Relaxed point defects in Ca3Cu2Ga9 (Immm)

Each is one defect in a periodic cell, named by the atoms that it adds and removes. Nearby atoms may have rearranged, and its site needn't be the most stable one. Unless it was free, the lattice is the bulk crystal's, which may come from another functional.

One interstitial H atom (Ca9Cu6Ga27H), relaxed in r2SCAN with the lattice free:
43
Lattice="0 9.5301 0 -6.4399 -4.7651 6.2336 6.4399 4.7651 6.2336" pbc="T T T"
Ga -0.04 2.66 1.73
Ga -0.04 6.817 1.73
Ca 2.123 4.739 2.421
Ca -2.183 4.739 2.498
Ca -0.011 9.504 3.775
Ga -4.317 3.44 4.324
Ga -0.018 3.455 4.306
Ga 4.264 3.455 4.306
Ga -4.317 6.037 4.324
Ga -0.018 6.022 4.306
Ga 4.264 6.022 4.306
Ga -2.155 2.052 4.542
Ga 2.123 2.061 4.509
Ga -2.155 7.425 4.542
Ga 2.123 7.416 4.509
Cu -4.317 -1.867 6.253
H -4.317 -0.026 6.253
Ga -1.849 -0.026 6.253
Cu -4.317 1.814 6.253
Cu 0.074 1.848 6.253
Ca -2.156 4.739 6.253
Ca 2.123 4.739 6.253
Ca 6.402 4.739 6.253
Cu 0.074 7.629 6.253
Cu 4.172 7.629 6.253
Ga 2.123 9.504 6.253
Ga 6.094 9.504 6.253
Cu 4.172 11.378 6.253
Ga -2.155 2.052 7.964
Ga 2.123 2.061 7.996
Ga -2.155 7.425 7.964
Ga 2.123 7.416 7.996
Ga -4.317 3.44 8.182
Ga -0.018 3.455 8.2
Ga 4.264 3.455 8.2
Ga -4.317 6.037 8.182
Ga -0.018 6.022 8.2
Ga 4.264 6.022 8.2
Ca -0.011 9.504 8.731
Ca -2.183 4.739 10.008
Ca 2.123 4.739 10.085
Ga -0.04 2.66 10.776
Ga -0.04 6.817 10.776
